Relaxed point defects in Si3Cd2Se8 (P-4)

Each is one defect in a periodic cell, named by the atoms that it adds and removes. Nearby atoms may have rearranged, and its site needn't be the most stable one. Unless it was free, the lattice is the bulk crystal's, which may come from another functional.

Se in place of one Si atom (Cd8Se33Si11, charge +2), loosely relaxed in r2SCAN:
52
Lattice="-11.9766 0 0 0 -11.9766 0 -5.9883 -5.9883 9.8166" pbc="T T T"
Se -10.522 -10.982 0.812
Se -1.41 -7.039 0.891
Se -10.507 -4.283 1.013
Se -4.623 -10.45 1.078
Se -7.365 -7.536 1.071
Se -4.668 -4.483 1.051
Se -1.49 -1.699 1.06
Se -7.324 -1.524 1.059
Si -5.997 -8.99 2.208
Se -11.929 -8.93 2.217
Si -5.996 -3.005 2.212
Si -11.974 -2.998 2.267
Se -10.543 -13.569 3.324
Se -4.552 -13.588 3.284
Se -7.462 -10.378 3.278
Se -4.534 -7.59 3.263
Se -13.402 -4.397 3.336
Se -7.439 -4.384 3.308
Se -13.361 -10.381 3.395
Se -10.494 -7.468 3.402
Cd -6.007 -11.985 4.84
Cd -5.988 -6.002 4.849
Cd -8.955 -14.957 4.896
Cd -8.92 -8.99 4.927
Cd -3.068 -8.958 4.913
Cd -3.023 -2.991 4.879
Cd -11.905 -12.012 4.99
Cd -12.035 -5.956 4.996
Se -13.567 -13.453 6.47
Se -7.568 -13.41 6.516
Se -4.404 -10.573 6.486
Se -10.34 -10.511 6.543
Se -13.62 -7.463 6.545
Se -7.566 -7.413 6.523
Se -4.415 -4.552 6.49
Se -10.38 -4.516 6.48
Si -14.918 -11.985 7.535
Si -9.038 -5.993 7.547
Si -14.889 -5.872 7.531
Si -9.062 -12.081 7.562
Se -7.607 -16.592 8.732
Se -13.43 -16.548 8.706
Se -16.37 -13.352 8.712
Se -10.536 -13.399 8.705
Se -13.508 -10.63 8.717
Se -10.469 -7.346 8.709
Se -7.77 -10.896 9.158
Se -16.185 -7.055 9.156
Si -11.955 -17.957 9.811
Si -12.01 -12.001 9.805
Si -17.688 -11.877 9.766
Si -6.3 -6.099 9.785

Se in place of one Si atom (Cd8Se33Si11, charge +1, atomic moments summing to 0.7 μB), loosely relaxed in r2SCAN:
52
Lattice="-11.9766 0 0 0 -11.9766 0 -5.9883 -5.9883 9.8166" pbc="T T T"
Si -5.989 -5.98 0.002
Se -10.558 -10.665 0.968
Se -1.396 -7.39 1.028
Se -10.611 -4.415 1.046
Se -4.643 -10.447 1.056
Se -7.329 -7.531 1.059
Se -4.637 -4.449 1.059
Se -1.391 -1.596 1.055
Se -7.332 -1.534 1.069
Si -5.982 -8.983 2.223
Si -11.992 -3.01 2.244
Si -5.984 -2.992 2.226
Se -11.919 -8.959 2.273
Se -10.564 -13.585 3.324
Se -4.544 -13.572 3.312
Se -13.535 -10.532 3.31
Se -7.438 -10.354 3.316
Se -4.528 -7.598 3.303
Se -13.425 -4.392 3.345
Se -7.429 -4.382 3.314
Se -10.361 -7.348 3.352
Cd -8.97 -14.958 4.895
Cd -3.026 -14.972 4.915
Cd -6 -11.979 4.886
Cd -3.013 -9.003 4.914
Cd -8.947 -8.942 4.926
Cd -5.985 -5.997 4.877
Cd -11.999 -12.033 4.96
Cd -11.978 -5.927 4.982
Se -13.596 -13.464 6.54
Se -7.594 -13.404 6.497
Se -4.394 -10.557 6.503
Se -10.39 -10.514 6.463
Se -13.574 -7.453 6.492
Se -7.568 -7.409 6.532
Se -4.4 -4.575 6.501
Se -10.355 -4.501 6.529
Si -9.004 -11.966 7.549
Si -14.969 -11.988 7.595
Si -14.957 -5.99 7.564
Si -8.994 -5.978 7.593
Se -13.504 -16.616 8.724
Se -10.439 -13.308 8.742
Se -10.446 -7.34 8.738
Se -7.52 -16.622 8.763
Se -16.453 -13.322 8.76
Se -13.523 -10.63 8.752
Se -7.576 -10.61 8.762
Se -16.366 -7.36 8.802
Si -5.963 -11.904 9.771
Si -6.055 -6.08 9.766
Si -11.976 -5.994 9.809

Cd in place of one Se atom (Cd9Se31Si12, charge +2), relaxed in r2SCAN:
52
Lattice="-11.9766 0 0 0 -11.9766 0 -5.9883 -5.9883 9.8166" pbc="T T T"
Si -5.972 -6.001 0.003
Si -6.119 -11.965 0.137
Cd -9.502 -9.399 0.694
Se -1.569 -1.808 0.907
Se -10.589 -4.475 0.972
Se -4.723 -10.449 1.133
Se -4.675 -4.445 1.073
Se -7.442 -1.559 1.14
Se -7.324 -7.48 1.243
Se -1.085 -7.542 1.167
Si -12.044 -3.11 2.105
Si -11.438 -8.756 2.276
Si -6.042 -3.027 2.262
Si -5.987 -8.982 2.364
Se -10.636 -13.597 3.117
Se -12.925 -10.288 3.172
Se -4.597 -13.598 3.312
Se -13.472 -4.468 3.252
Se -7.497 -4.414 3.341
Se -7.459 -10.35 3.44
Se -4.493 -7.641 3.405
Se -10.304 -7.282 3.652
Cd -14.682 -9.093 4.733
Cd -5.962 -5.962 4.849
Cd -2.983 -3.005 4.838
Cd -9.103 -2.928 4.797
Cd -11.901 -12.038 4.881
Cd -5.992 -12.049 4.985
Cd -12.077 -5.883 5.005
Cd -9.027 -9.057 5.085
Se -4.213 -10.576 6.337
Se -13.487 -13.517 6.451
Se -7.65 -13.515 6.479
Se -13.643 -7.4 6.528
Se -4.477 -4.512 6.493
Se -10.527 -4.327 6.548
Se -10.404 -10.613 6.605
Se -7.677 -7.262 6.766
Si -14.872 -12.038 7.47
Si -15.119 -6.011 7.52
Si -8.987 -12.076 7.623
Si -9.22 -5.726 7.708
Se -16.45 -13.369 8.536
Se -13.52 -10.697 8.741
Se -7.491 -10.712 8.688
Se -10.633 -7.228 8.731
Se -13.717 -16.61 8.815
Se -7.593 -16.649 8.941
Se -10.417 -13.395 8.87
Se -16.411 -7.288 8.936
Si -6.632 -6.752 8.927
Si -17.906 -12.007 9.751

Cd in place of one Se atom (Cd9Se31Si12, charge +4), loosely relaxed in r2SCAN:
52
Lattice="-11.9766 0 0 0 -11.9766 0 -5.9883 -5.9883 9.8166" pbc="T T T"
Si -6.084 -11.992 0.043
Si -11.811 -0.283 0.064
Se -7.297 -7.649 0.881
Se -10.86 -4.412 0.882
Se -1.371 -1.677 1.047
Se -4.739 -10.448 1.081
Se -4.63 -4.474 1.072
Se -7.404 -1.552 1.129
Se -10.685 -10.579 1.154
Si -12.76 -9.699 1.387
Se -1.219 -7.477 1.442
Cd -8.579 -5.4 1.561
Si -5.932 -2.936 2.201
Si -6.019 -9.003 2.309
Si -12.07 -3.035 2.355
Se -13.794 -10.675 3.151
Se -10.547 -13.63 3.281
Se -4.488 -13.542 3.259
Se -4.578 -7.553 3.269
Se -7.539 -10.31 3.373
Se -13.415 -4.485 3.455
Se -7.295 -4.271 3.542
Cd -5.968 -11.983 4.846
Cd -12.047 -11.948 4.753
Cd -2.987 -8.985 4.8
Cd -3.067 -14.949 4.936
Cd -9.032 -14.852 4.976
Cd -5.873 -6.069 4.998
Cd -8.61 -9.141 5.397
Cd -12.276 -5.432 5.626
Se -13.567 -13.397 6.471
Se -7.544 -13.388 6.498
Se -10.464 -10.558 6.475
Se -4.392 -10.529 6.46
Se -13.559 -7.527 6.492
Se -4.376 -4.593 6.559
Se -7.572 -7.219 6.719
Se -10.282 -4.29 6.796
Si -15.023 -12.009 7.511
Si -9.028 -12.007 7.528
Si -14.991 -6.111 7.577
Si -9.089 -5.912 7.799
Se -13.59 -16.677 8.72
Se -16.433 -13.405 8.725
Se -10.42 -13.38 8.719
Se -16.374 -7.554 8.691
Se -13.556 -10.666 8.799
Se -7.594 -10.694 8.753
Se -10.496 -7.339 8.833
Se -7.331 -16.665 8.968
Si -6.094 -12.14 9.708
Si -11.883 -11.995 9.744

Cd in place of one Se atom (Cd9Se31Si12, charge -2), relaxed in r2SCAN:
52
Lattice="-11.9766 0 0 0 -11.9766 0 -5.9883 -5.9883 9.8166" pbc="T T T"
Si -5.991 -11.985 0.102
Si -11.943 -0.159 0.078
Se -1.458 -7.696 0.677
Se -7.282 -7.502 0.992
Se -10.623 -10.592 1.077
Se -4.625 -10.406 1.09
Se -4.654 -4.446 1.077
Se -1.354 -1.705 1.109
Se -10.757 -4.758 1.182
Se -7.344 -1.522 1.209
Si -11.886 -8.85 2.047
Si -5.967 -8.941 2.248
Si -5.984 -3.02 2.308
Si -12.107 -3.167 2.361
Cd -10.435 -6.943 2.915
Se -13.377 -10.273 3.195
Se -4.543 -7.519 3.338
Se -10.598 -13.778 3.38
Se -4.506 -13.633 3.365
Se -7.4 -10.24 3.396
Se -13.58 -4.464 3.431
Se -7.398 -4.431 3.414
Cd -8.796 -8.191 4.513
Cd -5.984 -11.948 4.801
Cd -11.924 -11.842 4.757
Cd -14.838 -8.898 4.844
Cd -14.982 -14.981 5.045
Cd -11.804 -6.108 5.028
Cd -9.021 -3.119 5.029
Cd -6.033 -6.096 5.077
Se -10.171 -10.377 6.103
Se -7.599 -13.37 6.409
Se -13.526 -13.307 6.426
Se -4.329 -10.501 6.374
Se -13.573 -7.455 6.621
Se -4.385 -4.616 6.611
Se -7.577 -7.5 6.766
Se -10.348 -4.484 6.802
Si -8.999 -11.831 7.351
Si -14.958 -11.917 7.51
Si -14.982 -6.085 7.697
Si -8.966 -5.994 7.748
Se -16.432 -13.322 8.584
Se -10.46 -13.161 8.558
Se -7.503 -10.578 8.594
Se -13.552 -10.57 8.75
Se -16.448 -7.49 8.78
Se -13.554 -16.67 8.865
Se -7.485 -16.717 8.932
Se -10.455 -7.354 8.875
Si -6.12 -12.087 9.63
Si -11.972 -11.916 9.743

Cd in place of one Se atom (Cd9Se31Si12, charge +1, atomic moments summing to 0.6 μB), relaxed in r2SCAN:
52
Lattice="-11.9766 0 0 0 -11.9766 0 -5.9883 -5.9883 9.8166" pbc="T T T"
Si -5.993 -11.955 0.093
Cd -9.766 -10.093 0.832
Se -10.647 -4.412 0.948
Se -1.166 -7.568 1.039
Se -4.633 -4.448 1.042
Se -4.626 -10.435 1.133
Se -7.326 -7.494 1.115
Se -1.57 -1.714 1.148
Se -7.327 -1.538 1.126
Si -11.56 -8.798 2.193
Si -12.085 -3.121 2.19
Si -5.984 -8.957 2.263
Si -5.964 -3.019 2.251
Se -10.627 -13.651 3.22
Se -13.054 -10.26 3.192
Se -7.48 -10.347 3.31
Se -13.464 -4.528 3.34
Se -7.445 -4.398 3.299
Se -4.545 -13.607 3.352
Se -4.524 -7.608 3.359
Se -10.42 -7.305 3.49
Cd -14.773 -9.031 4.761
Cd -9.044 -2.988 4.834
Cd -11.949 -12.018 4.856
Cd -6.015 -12.016 4.919
Cd -9.058 -8.997 4.924
Cd -6.004 -5.985 4.871
Cd -14.96 -3.053 4.901
Cd -12.08 -5.99 5.079
Se -4.274 -10.551 6.348
Se -13.521 -13.472 6.455
Se -7.629 -13.473 6.462
Se -10.392 -10.579 6.497
Se -7.735 -7.315 6.484
Se -4.467 -4.55 6.538
Se -10.5 -4.391 6.525
Se -13.711 -7.442 6.644
Si -14.911 -12.003 7.49
Si -8.987 -12.017 7.565
Si -9.142 -5.84 7.589
Si -15.029 -5.913 7.665
Se -16.431 -13.331 8.604
Se -13.515 -10.655 8.722
Se -7.51 -10.653 8.663
Se -10.581 -7.283 8.678
Se -13.541 -16.506 8.828
Se -10.423 -13.346 8.785
Se -7.588 -16.778 8.885
Si -6.543 -6.877 9.061
Se -16.212 -6.657 9.53
Si -5.959 -11.978 9.723
Si -11.962 -11.971 9.797

Cd in place of one Se atom (Cd9Se31Si12, charge +3, atomic moments summing to 0.5 μB), loosely relaxed in r2SCAN:
52
Lattice="-11.9766 0 0 0 -11.9766 0 -5.9883 -5.9883 9.8166" pbc="T T T"
Si -11.974 -6.09 0.129
Se -7.32 -7.678 0.902
Se -10.765 -4.237 0.875
Se -4.724 -10.493 1.039
Se -1.393 -1.603 0.993
Se -10.775 -10.551 1.064
Se -4.62 -4.521 1.096
Se -7.393 -1.59 1.051
Si -12.773 -9.52 1.538
Cd -8.591 -5.422 1.622
Se -12.516 -7.275 2.029
Si -5.934 -2.947 2.165
Si -6.028 -9.085 2.277
Si -12.037 -2.868 2.32
Se -4.51 -13.511 3.204
Se -10.52 -13.489 3.294
Se -13.645 -10.626 3.349
Se -7.553 -10.46 3.257
Se -4.588 -7.653 3.27
Se -13.455 -4.291 3.361
Se -7.283 -4.24 3.558
Cd -3.1 -14.867 4.926
Cd -12.017 -11.962 4.931
Cd -5.983 -12.024 4.865
Cd -3.037 -9.047 4.869
Cd -9.078 -14.828 4.97
Cd -5.865 -6.102 4.972
Cd -8.699 -9.276 5.212
Cd -12.309 -5.541 5.348
Se -7.528 -13.448 6.536
Se -4.443 -10.573 6.526
Se -13.622 -7.484 6.462
Se -7.654 -7.358 6.476
Se -4.408 -4.541 6.498
Se -13.606 -13.438 6.564
Se -10.389 -10.616 6.606
Se -10.364 -4.424 6.6
Si -8.95 -12.074 7.649
Si -15.058 -12.036 7.589
Si -15.03 -6.046 7.55
Si -9.072 -5.99 7.617
Se -16.491 -7.453 8.59
Se -13.606 -16.663 8.728
Se -10.529 -7.374 8.705
Se -7.539 -16.669 8.754
Se -10.388 -13.453 8.791
Se -13.537 -10.699 8.826
Se -16.421 -13.408 8.868
Se -7.578 -10.765 8.93
Si -5.97 -6.119 9.732
Si -11.874 -12.047 9.772
Si -12.06 -6.031 9.777

Cd in place of one Se atom (Cd9Se31Si12, charge -1, atomic moments summing to 0.5 μB), relaxed in r2SCAN:
52
Lattice="-11.9766 0 0 0 -11.9766 0 -5.9883 -5.9883 9.8166" pbc="T T T"
Si -11.904 -0.198 0.047
Si -5.99 -11.978 0.089
Se -1.464 -7.699 0.679
Se -10.583 -10.619 1.038
Se -7.338 -7.489 1
Se -4.667 -10.407 1.143
Se -4.67 -4.431 1.066
Se -1.296 -1.751 1.104
Se -10.708 -4.779 1.178
Se -7.348 -1.51 1.191
Si -11.882 -8.911 1.958
Si -6.017 -8.908 2.262
Si -5.998 -3.009 2.299
Si -12.024 -3.184 2.374
Cd -10.406 -7.024 2.85
Se -13.355 -10.274 3.172
Se -10.539 -13.74 3.348
Se -4.548 -7.507 3.31
Se -4.534 -13.624 3.376
Se -7.494 -10.148 3.424
Se -7.413 -4.419 3.414
Se -13.396 -4.523 3.543
Cd -11.961 -11.892 4.737
Cd -6.025 -11.887 4.78
Cd -14.852 -8.905 4.804
Cd -9.123 -8.38 4.774
Cd -14.967 -15.006 4.99
Cd -5.986 -6.048 5.038
Cd -8.989 -3.066 5.022
Cd -11.607 -6.104 5.13
Se -10.327 -10.399 6.248
Se -13.541 -13.326 6.418
Se -7.615 -13.313 6.417
Se -4.339 -10.485 6.352
Se -13.536 -7.443 6.537
Se -4.359 -4.607 6.597
Se -7.575 -7.446 6.684
Se -10.314 -4.429 6.817
Si -9.026 -11.833 7.421
Si -14.97 -11.916 7.482
Si -14.949 -6.086 7.654
Si -8.943 -5.976 7.751
Se -16.454 -13.308 8.568
Se -10.489 -13.178 8.612
Se -7.528 -10.555 8.632
Se -13.581 -10.563 8.734
Se -16.402 -7.52 8.736
Se -13.53 -16.667 8.821
Se -7.453 -16.732 8.941
Se -10.438 -7.342 8.863
Si -6.126 -12.076 9.63
Si -12.012 -11.896 9.756

Cd in place of one Si atom (Cd9Se32Si11, charge -2), relaxed in r2SCAN:
52
Lattice="-11.9766 0 0 0 -11.9766 0 -5.9883 -5.9883 9.8166" pbc="T T T"
Si -5.983 -11.981 0.018
Se -7.325 -7.545 1.046
Se -4.652 -4.444 1.045
Se -4.645 -10.447 1.111
Se -1.258 -7.539 1.077
Se -10.713 -4.438 1.058
Se -7.32 -1.544 1.11
Se -10.345 -10.238 1.191
Se -1.612 -1.727 1.185
Si -11.758 -8.926 2.224
Si -12.181 -3.044 2.22
Si -5.981 -8.975 2.256
Si -5.993 -3.01 2.262
Se -10.629 -13.652 3.247
Se -13.316 -10.289 3.255
Se -4.561 -7.569 3.346
Se -4.563 -13.624 3.382
Se -7.42 -10.328 3.379
Se -10.443 -7.434 3.357
Se -13.502 -4.511 3.37
Se -7.414 -4.403 3.366
Cd -11.981 -11.98 4.794
Cd -5.999 -11.979 4.899
Cd -14.9 -8.973 4.856
Cd -8.987 -8.895 4.94
Cd -11.984 -5.991 4.904
Cd -9.062 -2.995 4.87
Cd -5.988 -5.994 5.018
Cd -14.968 -3.061 4.953
Se -7.634 -13.407 6.437
Se -10.382 -10.557 6.442
Se -4.345 -10.551 6.417
Se -13.437 -7.527 6.449
Se -10.51 -4.476 6.444
Se -13.563 -13.401 6.464
Se -7.661 -7.343 6.57
Se -4.291 -4.663 6.556
Si -14.966 -11.978 7.551
Si -8.992 -11.973 7.557
Si -14.907 -6.21 7.604
Si -9.026 -5.782 7.59
Se -7.71 -16.338 8.607
Se -16.225 -7.616 8.639
Se -13.514 -16.698 8.733
Se -16.434 -13.315 8.697
Se -7.535 -10.629 8.705
Se -10.416 -7.256 8.747
Se -10.433 -13.322 8.755
Se -13.536 -10.633 8.762
Cd -17.957 -17.954 9.814
Si -11.98 -11.978 9.806
Si -5.993 -11.974 9.786

Cd in place of one Si atom (Cd9Se32Si11, charge -1, atomic moments summing to 0.6 μB), relaxed in r2SCAN:
52
Lattice="-11.9766 0 0 0 -11.9766 0 -5.9883 -5.9883 9.8166" pbc="T T T"
Si -5.982 -11.98 0.044
Se -4.634 -10.45 1.124
Se -7.329 -7.544 1.051
Se -1.277 -7.541 1.064
Se -10.701 -4.446 1.061
Se -4.65 -4.446 1.051
Se -7.334 -1.538 1.123
Se -10.351 -10.224 1.17
Se -1.609 -1.738 1.157
Si -11.78 -8.907 2.225
Si -12.167 -3.063 2.221
Si -5.979 -8.967 2.254
Si -5.992 -3.011 2.26
Se -10.643 -13.643 3.236
Se -13.302 -10.3 3.252
Se -4.549 -7.565 3.338
Se -4.553 -13.624 3.376
Se -7.417 -10.316 3.389
Se -10.444 -7.44 3.353
Se -13.51 -4.514 3.36
Se -7.423 -4.401 3.356
Cd -11.981 -11.985 4.825
Cd -14.903 -8.978 4.849
Cd -5.993 -11.982 4.9
Cd -11.988 -5.99 4.9
Cd -9.063 -2.985 4.856
Cd -8.987 -8.894 4.955
Cd -5.989 -5.991 4.984
Cd -14.976 -3.061 4.958
Se -7.633 -13.415 6.435
Se -4.347 -10.544 6.421
Se -10.511 -4.467 6.446
Se -13.562 -13.413 6.473
Se -10.39 -10.547 6.451
Se -13.427 -7.536 6.455
Se -7.653 -7.325 6.575
Se -4.301 -4.675 6.559
Si -14.962 -11.977 7.549
Si -8.998 -11.975 7.549
Si -14.881 -6.192 7.588
Si -9.05 -5.797 7.581
Se -7.726 -16.344 8.637
Se -13.515 -16.696 8.747
Se -16.438 -13.317 8.687
Se -10.437 -13.317 8.749
Se -7.535 -10.637 8.701
Se -16.19 -7.61 8.67
Se -13.531 -10.638 8.757
Se -10.414 -7.26 8.764
Si -11.98 -11.979 9.813
Si -5.99 -11.977 9.779
Cd -17.951 -5.984 9.799

Si in place of one Se atom (Cd8Se31Si13, charge -2), relaxed in r2SCAN:
52
Lattice="-11.9766 0 0 0 -11.9766 0 -5.9883 -5.9883 9.8166" pbc="T T T"
Si -6.007 -11.981 0.013
Si -0.006 -11.971 0.003
Si -5.967 -6.011 0.007
Si -0.038 -6.016 0.02
Se -1.353 -7.581 1.005
Se -10.687 -4.394 0.995
Se -10.662 -10.477 1.061
Se -4.665 -10.446 1.077
Se -7.312 -7.528 1.096
Se -4.638 -4.462 1.084
Se -7.34 -1.546 1.101
Se -1.379 -1.521 1.065
Si -12.026 -2.984 2.228
Si -5.989 -8.998 2.294
Si -11.833 -8.851 2.33
Si -5.992 -3.01 2.259
Si -10.277 -7.35 2.997
Se -10.56 -13.589 3.319
Se -4.547 -13.592 3.331
Se -13.408 -10.354 3.279
Se -7.396 -10.325 3.449
Se -4.537 -7.594 3.36
Se -13.404 -4.363 3.356
Se -7.428 -4.386 3.365
Cd -11.765 -6.248 4.685
Cd -9.239 -8.738 4.755
Cd -5.985 -11.983 4.93
Cd -11.996 -11.909 4.875
Cd -14.883 -8.986 4.913
Cd -14.955 -3.001 4.921
Cd -9.058 -3.027 4.94
Cd -6.043 -6.065 4.975
Se -10.305 -10.565 6.438
Se -7.59 -13.462 6.496
Se -13.573 -13.403 6.501
Se -4.349 -10.538 6.493
Se -13.577 -7.368 6.492
Se -10.423 -4.588 6.519
Se -4.399 -4.555 6.493
Se -7.64 -7.484 6.567
Si -14.968 -11.982 7.603
Si -8.971 -11.992 7.566
Si -14.989 -6.001 7.593
Si -8.994 -5.979 7.593
Se -7.512 -10.64 8.708
Se -16.478 -7.352 8.705
Se -13.554 -16.625 8.798
Se -7.546 -16.619 8.76
Se -16.426 -13.319 8.753
Se -10.428 -13.336 8.754
Se -13.497 -10.644 8.77
Se -10.457 -7.331 8.778

Si in place of one Cd atom (Cd7Se32Si13, charge +2), relaxed in r2SCAN:
52
Lattice="-11.9766 0 0 0 -11.9766 0 -5.9883 -5.9883 9.8166" pbc="T T T"
Si -6.091 -11.978 0.028
Si -11.872 -5.994 0.029
Se -10.605 -10.523 0.99
Se -7.359 -7.451 0.997
Se -10.547 -4.481 1.125
Se -4.638 -4.407 1.074
Se -1.345 -1.594 1.084
Se -7.414 -1.531 1.115
Se -4.788 -10.469 1.209
Se -1.205 -7.501 1.206
Si -11.915 -9.119 2.217
Si -6.047 -8.847 2.222
Si -11.933 -3.017 2.246
Si -6.021 -2.973 2.242
Se -10.498 -13.578 3.316
Se -4.558 -13.563 3.312
Se -13.439 -10.406 3.271
Se -4.513 -7.556 3.26
Se -13.401 -4.389 3.325
Se -7.455 -4.376 3.327
Se -7.536 -10.179 3.545
Se -10.428 -7.79 3.533
Cd -12.052 -12.05 4.814
Cd -5.913 -5.932 4.805
Cd -8.98 -14.962 4.941
Cd -2.999 -14.965 4.907
Si -8.983 -8.979 4.903
Cd -2.994 -8.98 4.873
Cd -5.934 -12.053 4.991
Cd -12.041 -5.928 4.989
Se -10.17 -10.442 6.255
Se -7.779 -7.55 6.272
Se -13.565 -13.414 6.502
Se -4.383 -10.514 6.481
Se -13.579 -7.467 6.494
Se -4.398 -4.57 6.486
Se -10.405 -4.532 6.53
Se -7.55 -13.451 6.556
Si -14.948 -11.943 7.562
Si -8.844 -11.918 7.587
Si -9.115 -6.058 7.578
Si -14.99 -6.03 7.563
Se -7.498 -16.775 8.595
Se -10.472 -13.179 8.591
Se -13.566 -16.622 8.732
Se -16.379 -13.324 8.731
Se -13.498 -10.554 8.689
Se -16.442 -7.417 8.69
Se -7.445 -10.607 8.814
Se -10.515 -7.359 8.811
Si -11.972 -11.876 9.78
Si -5.989 -6.1 9.783

Si in place of one Cd atom (Cd7Se32Si13, charge +1, atomic moments summing to 0.6 μB), relaxed in r2SCAN:
52
Lattice="-11.9766 0 0 0 -11.9766 0 -5.9883 -5.9883 9.8166" pbc="T T T"
Si -6.05 -11.977 0.007
Si -11.913 -5.999 0.01
Se -10.62 -10.49 0.999
Se -1.338 -1.58 1.049
Se -7.376 -7.47 1.058
Se -1.286 -7.53 1.087
Se -10.579 -4.47 1.089
Se -4.647 -4.421 1.072
Se -7.391 -1.525 1.085
Se -4.763 -10.466 1.194
Si -11.931 -9.034 2.191
Si -11.948 -3.007 2.228
Si -6.016 -2.97 2.235
Si -6.042 -8.877 2.26
Se -10.517 -13.576 3.309
Se -4.591 -13.545 3.337
Se -13.381 -10.376 3.31
Se -10.444 -7.603 3.255
Se -4.51 -7.556 3.282
Se -13.41 -4.383 3.308
Se -7.445 -4.374 3.321
Se -7.531 -10.144 3.567
Cd -5.94 -5.949 4.843
Cd -8.989 -14.961 4.923
Cd -2.992 -14.945 4.888
Cd -11.963 -11.987 4.895
Cd -2.991 -8.987 4.88
Si -9.088 -8.901 4.914
Cd -11.99 -5.999 4.875
Cd -6.016 -12.018 5.006
Se -7.705 -7.505 6.326
Se -10.151 -10.581 6.395
Se -13.554 -13.413 6.487
Se -4.372 -10.533 6.486
Se -13.577 -7.437 6.474
Se -10.402 -4.571 6.479
Se -4.384 -4.548 6.475
Se -7.543 -13.528 6.578
Si -14.936 -11.96 7.571
Si -14.977 -6.003 7.559
Si -9.06 -6.039 7.562
Si -8.898 -12.061 7.661
Se -7.519 -16.709 8.646
Se -13.543 -16.612 8.737
Se -16.38 -13.323 8.739
Se -13.471 -10.592 8.704
Se -16.439 -7.384 8.687
Se -10.459 -13.34 8.774
Se -7.492 -10.654 8.791
Se -10.484 -7.359 8.779
Si -11.97 -11.943 9.812
Si -5.988 -6.053 9.775
